Relaxed structures: I-42d CdSnAs2(110) on P3221 SiO2(10-11)

2 cells of CdSnAs2(110) on 3 of SiO2(10-11), with [1-1-1] along [2-1-1-3]; the film is strained by −0.6% and −3.0% in the plane and +1.3% along its normal. The learned potential PET-MAD placed the film on the substrate, for up to three pairs of terminations. DFT then relaxed up to 6 Å on each side of the interface, with the rest of the substrate held and the rest of the film rigid, and the same atoms of each slab alone.

The interface (44 As, 22 Cd, 108 O, 54 Si and 22 Sn atoms), relaxed in r2SCAN+rVV10:
250
Lattice="2.437 6.8404 0 -12.185 6.8404 0 0 0 56" pbc="T T F"
O -8.968 6.982 6.608
O -4.094 6.982 6.608
O 0.78 6.982 6.608
O -6.568 5.485 6.755
O -1.694 5.485 6.755
O -9.005 12.325 6.755
Si -7.606 6.693 7.218
Si -2.732 6.693 7.218
Si 2.142 6.693 7.218
O -3.172 3.316 7.34
O -10.483 10.157 7.34
O -5.609 10.157 7.34
Si -6.869 4.304 7.798
Si -1.995 4.304 7.798
Si -9.306 11.144 7.798
O -11.675 7.887 7.952
O -6.801 7.887 7.952
O -1.927 7.887 7.952
Si -4.204 2.579 8.345
Si 0.67 2.579 8.345
Si -6.641 9.419 8.345
O -5.615 3.442 8.362
O -0.741 3.442 8.362
O -8.052 10.282 8.362
O -7.765 5.482 8.797
O -2.891 5.482 8.797
O -10.202 12.323 8.797
O -3.419 2.608 9.795
O -10.73 9.449 9.795
O -5.856 9.449 9.795
Si -8.576 5.924 10.187
Si -3.702 5.924 10.187
Si 1.172 5.924 10.187
O -8.772 7.538 10.166
O -3.898 7.538 10.166
O 0.976 7.538 10.166
O -5.158 5.261 10.388
O -0.284 5.261 10.388
O -7.595 12.101 10.388
Si -2.355 1.904 10.805
Si -9.666 8.745 10.805
Si -4.792 8.745 10.805
O -1.33 3.045 11.384
O -7.618 5.372 11.363
O -2.744 5.372 11.363
O -8.641 9.886 11.384
O -3.767 9.886 11.384
O -10.055 12.213 11.363
Si -6.179 4.657 11.51
Si -1.305 4.657 11.51
Si -8.616 11.497 11.51
O -10.51 8.105 12.02
O -5.636 8.105 12.02
O -0.762 8.105 12.02
O -5.636 5.041 12.979
O -0.762 5.041 12.979
O -8.073 11.881 12.979
Si -11.053 8.488 13.489
Si -6.179 8.488 13.489
Si -1.305 8.488 13.489
O -3.767 3.26 13.615
O 1.107 3.26 13.615
O -6.204 10.1 13.615
O -0.345 1.033 13.684
O -7.656 7.874 13.684
O -2.782 7.874 13.684
Si -4.701 4.455 14.16
Si 0.173 4.455 14.16
Si -7.138 11.295 14.16
O -10.093 7.877 14.637
O -5.219 7.877 14.637
O -0.345 7.877 14.637
O -8.641 5.65 14.705
O -3.767 5.65 14.705
O 1.107 5.65 14.705
Si -8.616 7.262 14.832
Si -3.742 7.262 14.832
Si 1.132 7.262 14.832
O -5.636 3.869 15.342
O -0.762 3.869 15.342
O -8.073 10.709 15.342
O -0.762 0.805 16.3
O -8.073 7.645 16.3
O -3.199 7.645 16.3
Si -6.179 4.253 16.81
Si -1.305 4.253 16.81
Si -8.616 11.093 16.81
O -6.204 5.864 16.937
O -1.33 5.864 16.937
O -8.641 12.705 16.937
O -2.782 3.638 17.005
O -10.093 10.478 17.005
O -5.219 10.478 17.005
Si -12.012 7.059 17.482
Si -7.138 7.059 17.482
Si -2.264 7.059 17.482
O -5.219 3.641 17.958
O -0.345 3.641 17.958
O -11.078 8.255 18.027
O -6.204 8.255 18.027
O -1.33 8.255 18.027
O -7.656 10.481 17.958
Si -3.742 3.026 18.153
Si -11.053 9.866 18.153
Si -6.179 9.866 18.153
O -8.073 6.474 18.663
O -3.199 6.474 18.663
O 1.675 6.474 18.663
O -3.199 3.41 19.622
O -10.51 10.25 19.622
O -5.636 10.25 19.622
Si 1.112 6.799 20.147
Si -8.574 6.906 20.124
Si -3.648 6.856 20.172
O -8.554 8.519 20.205
O -3.669 8.478 20.232
O -10.062 6.341 20.319
O -1.529 1.546 20.362
O -0.277 6.03 20.422
O -5.123 6.258 20.42
Si -4.634 9.665 20.734
Si -9.491 9.707 20.755
Si -2.416 2.78 20.896
O -8.545 10.915 21.243
O -6.162 4.022 21.307
O -7.613 6.272 21.251
O -2.668 6.292 21.339
O 2.149 6.278 21.255
Si -8.564 12.518 21.448
O -1.452 3.932 21.468
Si -6.156 5.631 21.491
Si -1.261 5.526 21.607
O -5.604 9.056 21.865
O -10.382 9.123 21.977
O -3.38 2.274 22.131
O -10.486 6.066 22.921
O -5.736 5.951 23.005
O -0.664 5.791 23.103
Si -6.185 9.583 23.258
Si -10.769 9.688 23.432
O -6.135 11.188 23.394
O -10.556 11.292 23.414
O -7.68 9.041 23.46
Si -3.695 2.718 23.669
O -3.764 4.323 23.706
O -0.153 2.625 23.756
Si -9.431 5.558 24.026
Si 0.664 5.603 24.036
O 1.476 7.004 23.97
Si -4.764 5.5 24.206
O -2.62 9.004 24.327
O -8.436 6.741 24.429
O -5.234 9.001 24.407
O -3.775 6.751 24.506
O -9.955 8.939 24.607
Si -1.01 1.613 24.653
O -2.533 2.178 24.682
Si -8.431 8.336 24.743
Si -3.915 8.287 24.962
O -7.845 11.965 25.339
O -5.601 5.111 25.527
O 0.437 5.25 25.609
As -0.166 1.381 26.827
Cd -7.245 8.709 26.902
As -2.437 4.957 27.007
As -8.053 11.367 27.003
Sn 1.697 5.739 27.121
As -4.681 8.271 27.199
Sn -4.885 5.697 27.324
Cd -2.436 2.437 27.607
Sn -9.003 5.788 29.007
As -8.749 8.39 29.136
As -6.526 4.952 29.183
Cd -11.268 9.131 29.196
Sn -1.641 5.661 29.344
As 0.812 4.877 29.376
As -1.525 8.263 29.417
Cd -3.929 9.236 29.488
As -7.543 11.734 31.302
As -0.263 1.445 31.44
Cd -5.343 5.657 31.419
Sn -7.684 9.129 31.419
Sn -2.724 2.271 31.505
As -2.845 4.855 31.491
As -5.232 8.268 31.512
Cd -10.023 12.505 31.518
Cd -8.9 5.694 33.623
Cd -1.589 5.693 33.623
As -8.839 8.302 33.625
As -1.528 8.302 33.625
Sn -11.308 9.105 33.643
Sn -3.997 9.105 33.643
As -6.428 4.85 33.668
As 0.883 4.85 33.668
As -0.334 1.431 35.804
Cd -2.806 2.274 35.849
As -2.747 4.883 35.846
Sn -5.217 5.686 35.827
As -5.208 8.271 35.804
Cd -7.68 9.114 35.849
As -7.621 11.723 35.846
Sn -10.091 12.527 35.827
As -6.402 4.882 38.009
As 0.909 4.882 38.009
Sn -8.871 5.685 38.026
Sn -1.56 5.685 38.026
Cd -11.337 9.114 38.006
Cd -4.026 9.114 38.006
As -8.865 8.27 38.051
As -1.554 8.27 38.051
As -0.31 1.462 40.23
Sn -2.78 2.266 40.21
As -2.771 4.851 40.188
Cd -5.243 5.694 40.233
As -5.184 8.303 40.23
Sn -7.654 9.107 40.21
As -7.645 11.691 40.188
Cd -10.117 12.534 40.233
As -6.428 4.85 42.435
As 0.883 4.85 42.435
Cd -8.9 5.694 42.39
Cd -1.589 5.693 42.39
As -8.839 8.302 42.392
As -1.528 8.302 42.392
Sn -11.308 9.105 42.41
Sn -3.997 9.105 42.41
As -0.277 1.433 44.623
Cd -2.751 2.287 44.561
As -2.728 4.897 44.607
Sn -5.21 5.673 44.582
As -5.151 8.273 44.623
Cd -7.625 9.127 44.561
As -7.602 11.738 44.607
Sn -10.084 12.513 44.582
As -6.417 4.822 46.726
As 0.894 4.822 46.726
Sn -8.847 5.746 46.801
Sn -1.536 5.746 46.801
As -8.876 8.349 46.764
As -1.565 8.349 46.764
Cd 0.77 2.205 46.975
Cd -4.104 9.046 46.975
Sn -2.35 2.456 48.514
Cd -4.91 5.998 48.483
Sn -7.224 9.297 48.514
Cd -9.784 12.839 48.483
As -2.537 4.974 49.092
As -7.411 11.814 49.092
As -0.177 1.58 49.391
As -5.051 8.421 49.391

The strained slab of I-42d CdSnAs2(110) alone (44 As, 22 Cd and 22 Sn atoms), relaxed in r2SCAN+rVV10:
88
Lattice="2.437 6.8404 0 -12.185 6.8404 0 0 0 35.84" pbc="T T F"
As -0.154 1.504 6.525
As -5.028 8.344 6.525
As -2.586 5.021 6.853
As -7.461 11.861 6.853
Cd -2.378 2.449 7.459
Sn -4.9 6.021 7.455
Cd -7.253 9.289 7.459
Sn -9.774 12.861 7.455
Cd -11.424 8.969 8.964
Cd -4.113 8.969 8.963
Sn -8.815 5.691 9.13
Sn -1.504 5.691 9.13
As -6.375 4.767 9.17
As 0.936 4.767 9.17
As -8.879 8.287 9.226
As -1.567 8.287 9.226
As -0.321 1.461 11.333
As -2.727 4.874 11.3
As -5.195 8.302 11.333
As -7.601 11.714 11.3
Sn -2.789 2.284 11.37
Cd -5.218 5.676 11.397
Sn -7.663 9.124 11.37
Cd -10.092 12.517 11.397
Cd -8.914 5.687 13.519
Cd -1.603 5.687 13.519
As -8.853 8.296 13.521
As -1.542 8.296 13.521
Sn -11.323 9.098 13.539
Sn -4.012 9.098 13.539
As -6.442 4.843 13.564
As 0.869 4.843 13.564
As -0.349 1.424 15.7
Cd -2.82 2.267 15.746
As -2.761 4.876 15.743
Sn -5.231 5.68 15.723
As -5.223 8.264 15.7
Cd -7.694 9.107 15.746
As -7.635 11.716 15.743
Sn -10.105 12.52 15.723
As -6.416 4.875 17.905
As 0.895 4.875 17.905
Sn -8.886 5.678 17.923
Sn -1.575 5.678 17.923
As -8.879 8.264 17.948
As -1.568 8.264 17.948
Cd -11.351 9.107 17.902
Cd -4.04 9.107 17.902
As -0.324 1.456 20.126
Sn -2.794 2.26 20.107
As -2.786 4.844 20.084
Cd -5.257 5.687 20.129
As -5.198 8.296 20.126
Sn -7.668 9.1 20.107
As -7.66 11.685 20.084
Cd -10.131 12.528 20.129
As -6.442 4.843 22.331
As 0.869 4.843 22.331
Cd -8.914 5.687 22.286
Cd -1.603 5.687 22.286
As -8.853 8.296 22.289
As -1.542 8.296 22.289
Sn -11.323 9.098 22.307
Sn -4.012 9.098 22.307
As -0.291 1.426 24.519
Cd -2.765 2.28 24.458
As -2.743 4.891 24.503
Sn -5.224 5.666 24.478
As -5.165 8.267 24.519
Cd -7.639 9.121 24.458
As -7.617 11.731 24.503
Sn -10.098 12.506 24.478
As -6.431 4.816 26.623
As 0.88 4.816 26.623
Sn -8.861 5.74 26.697
Sn -1.55 5.74 26.697
As -8.89 8.343 26.66
As -1.579 8.343 26.66
Cd 0.756 2.199 26.871
Cd -4.118 9.039 26.871
Sn -2.365 2.45 28.411
Cd -4.924 5.992 28.38
Sn -7.239 9.29 28.411
Cd -9.798 12.832 28.38
As -2.551 4.967 28.988
As -7.425 11.808 28.988
As -0.191 1.574 29.288
As -5.065 8.414 29.288

The interface (44 As, 22 Cd, 108 O, 54 Si and 22 Sn atoms), relaxed in r2SCAN+rVV10:
250
Lattice="2.437 6.8404 0 -12.185 6.8404 0 0 0 57.6" pbc="T T F"
O -0.618 2.595 6.844
O -7.929 9.435 6.844
O -3.055 9.435 6.844
Si -1.241 3.105 8.137
Si -8.552 9.945 8.137
Si -3.678 9.945 8.137
O -6.097 4.836 8.336
O -1.223 4.836 8.336
O -8.534 11.677 8.336
O -2.802 2.795 8.525
O -10.113 9.635 8.525
O -5.239 9.635 8.525
Si -6.719 5.871 9.299
Si -1.845 5.871 9.299
Si -9.156 12.712 9.299
O -11.034 7.322 9.395
O -6.16 7.322 9.395
O -1.286 7.322 9.395
O -0.416 2.668 9.533
O -7.727 9.509 9.533
O -2.853 9.509 9.533
Si -3.779 2.146 9.586
Si -11.091 8.986 9.586
Si -6.216 8.986 9.586
O -8.015 5.514 10.142
O -3.141 5.514 10.142
O 1.733 5.514 10.142
O -3.243 2.411 11.094
O -10.554 9.251 11.094
O -5.68 9.251 11.094
Si -8.625 5.906 11.616
Si -3.751 5.906 11.616
Si 1.123 5.906 11.616
O -5.261 5.304 11.711
O -0.387 5.304 11.711
O -8.641 7.499 11.719
O -3.767 7.499 11.719
O 1.107 7.499 11.719
O -7.698 12.145 11.711
Si -2.279 1.862 12.245
Si -9.59 8.702 12.245
Si -4.716 8.702 12.245
O -7.673 5.252 12.731
O -2.799 5.252 12.731
O -10.11 12.092 12.731
O -1.33 3.045 12.79
O -8.641 9.886 12.79
O -3.767 9.886 12.79
Si -6.179 4.657 12.917
Si -1.305 4.657 12.917
Si -8.616 11.497 12.917
O -10.51 8.105 13.427
O -5.636 8.105 13.427
O -0.762 8.105 13.427
O -5.636 5.041 14.385
O -0.762 5.041 14.385
O -8.073 11.881 14.385
Si -11.053 8.488 14.895
Si -6.179 8.488 14.895
Si -1.305 8.488 14.895
O -3.767 3.26 15.022
O 1.107 3.26 15.022
O -6.204 10.1 15.022
O -0.345 1.033 15.09
O -7.656 7.874 15.09
O -2.782 7.874 15.09
Si -4.701 4.455 15.567
Si 0.173 4.455 15.567
Si -7.138 11.295 15.567
O -10.093 7.877 16.043
O -5.219 7.877 16.043
O -0.345 7.877 16.043
O -8.641 5.65 16.112
O -3.767 5.65 16.112
O 1.107 5.65 16.112
Si -8.616 7.262 16.238
Si -3.742 7.262 16.238
Si 1.132 7.262 16.238
O -5.636 3.869 16.748
O -0.762 3.869 16.748
O -8.073 10.709 16.748
O -0.762 0.805 17.707
O -8.073 7.645 17.707
O -3.199 7.645 17.707
Si -6.179 4.253 18.217
Si -1.305 4.253 18.217
Si -8.616 11.093 18.217
O -6.204 5.864 18.343
O -1.33 5.864 18.343
O -8.641 12.705 18.343
O -2.782 3.638 18.412
O -10.093 10.478 18.412
O -5.219 10.478 18.412
Si -12.012 7.059 18.888
Si -7.138 7.059 18.888
Si -2.264 7.059 18.888
O -5.219 3.641 19.365
O -0.345 3.641 19.365
O -11.078 8.255 19.433
O -6.204 8.255 19.433
O -1.33 8.255 19.433
O -7.656 10.481 19.365
Si -3.742 3.026 19.56
Si -11.053 9.866 19.56
Si -6.179 9.866 19.56
O -8.073 6.474 20.07
O -3.199 6.474 20.07
O 1.675 6.474 20.07
O -3.199 3.41 21.028
O -10.51 10.25 21.028
O -5.636 10.25 21.028
O -1.23 1.665 21.601
Si -3.697 6.8 21.587
Si -8.495 6.851 21.599
Si 1.209 6.889 21.55
O -8.573 8.469 21.626
O -0.261 6.31 21.799
O -3.936 8.387 21.791
O -5.067 6.003 21.863
O -9.935 6.229 21.951
Si -2.174 2.848 22.141
Si -9.523 9.655 22.158
Si -4.84 9.63 22.29
O -1.234 4.044 22.633
O -7.464 6.322 22.732
O -2.646 6.297 22.7
O 2.189 6.281 22.665
O -8.589 10.84 22.704
O -6.316 3.941 22.866
Si -1.199 5.629 22.921
Si -6.087 5.526 23.023
Si -8.576 12.431 22.972
O -3.104 2.255 23.324
O -10.468 9.076 23.325
O -5.911 9.18 23.418
O -0.665 5.857 24.419
O -5.518 5.79 24.533
O -8.273 12.665 24.532
Si -3.602 2.767 24.758
Si -10.965 9.539 24.78
O -0.363 2.414 24.923
O -3.324 4.354 24.906
O 1.417 4.292 24.989
Si -6.357 9.223 24.974
O -2.73 9.369 25
O -7.622 8.263 25.213
Si -4.215 5.568 25.509
O -3.315 6.893 25.465
O -6.839 10.679 25.463
Si 0.449 5.51 25.564
O 1.414 6.843 25.61
O -2.781 1.963 25.895
O -10.161 8.646 25.856
O -5.103 8.747 25.861
Si -7.574 12.051 25.864
Si -1.209 1.551 25.98
Si -3.535 8.398 26.015
O -8.828 6.248 26.178
Si -8.796 7.859 26.254
O -0.74 1.961 27.481
O -3.008 8.507 27.515
O -8.572 8.119 27.81
As -9.028 12.063 27.816
As -4.597 5.283 27.87
Cd 0.247 5.361 28.07
Sn -4.236 2.823 28.633
As -5.977 9.346 28.624
As -1.848 1.494 28.853
Cd -6.531 6.812 28.896
Sn -8.485 9.805 28.956
Cd -10.266 6.263 30.004
Cd -3.125 6.24 30.071
As -0.597 5.346 30.551
Sn -0.45 2.774 30.732
As -10.15 8.804 30.721
As -7.779 5.572 30.817
As -2.723 8.761 30.875
Sn -5.077 9.834 30.914
As -8.883 12.437 32.635
As -4.037 5.609 32.696
Sn 0.769 6.219 32.744
As -1.646 1.968 32.856
Sn -6.511 6.429 32.892
As -6.558 8.999 32.862
Cd -9.045 9.843 32.884
Cd -4.024 3.021 32.977
Cd -0.463 2.887 34.982
As -7.713 5.496 34.984
As -0.402 5.496 34.984
Sn -10.183 6.299 35.002
Sn -2.872 6.299 35.002
As -10.176 8.884 35.027
As -2.865 8.884 35.027
Cd -5.337 9.728 34.982
As -1.621 2.077 37.205
Sn -4.091 2.881 37.186
As -4.083 5.465 37.163
Cd -6.554 6.308 37.208
Cd 0.757 6.308 37.208
As -6.495 8.917 37.205
Sn -8.965 9.721 37.186
As -8.957 12.305 37.163
Sn -0.435 2.879 39.386
As -7.739 5.464 39.41
As -0.428 5.464 39.41
Cd -10.211 6.308 39.365
Cd -2.9 6.308 39.365
As -10.15 8.916 39.368
As -2.839 8.916 39.368
Sn -5.309 9.719 39.386
As -1.646 2.045 41.547
As -6.52 8.885 41.547
Cd -4.117 2.888 41.592
As -4.058 5.497 41.589
Sn -6.528 6.301 41.569
Sn 0.783 6.301 41.569
Cd -8.991 9.728 41.592
As -8.932 12.337 41.589
Cd -0.463 2.887 43.749
Cd -5.337 9.728 43.749
As -7.713 5.496 43.751
As -0.402 5.496 43.751
Sn -10.183 6.299 43.769
Sn -2.872 6.299 43.769
As -10.176 8.884 43.794
As -2.865 8.884 43.794
Sn -4.084 2.867 45.941
Cd -6.499 6.321 45.92
Cd 0.812 6.321 45.92
Sn -8.958 9.707 45.941
As -1.603 2.091 45.966
As -4.025 5.467 45.982
As -6.477 8.932 45.966
As -8.899 12.307 45.982
As -7.75 5.543 48.123
As -0.439 5.543 48.123
As -10.165 8.857 48.085
As -2.854 8.857 48.085
Sn -0.41 2.94 48.16
Sn -5.284 9.781 48.16
Cd -10.289 6.24 48.334
Cd -2.978 6.24 48.334
Cd -3.784 3.192 49.842
Cd -8.658 10.033 49.842
Sn -6.099 6.491 49.873
Sn 1.212 6.491 49.873
As -1.411 2.168 50.451
As -6.285 9.008 50.451
As -3.925 5.615 50.75
As -8.799 12.455 50.75
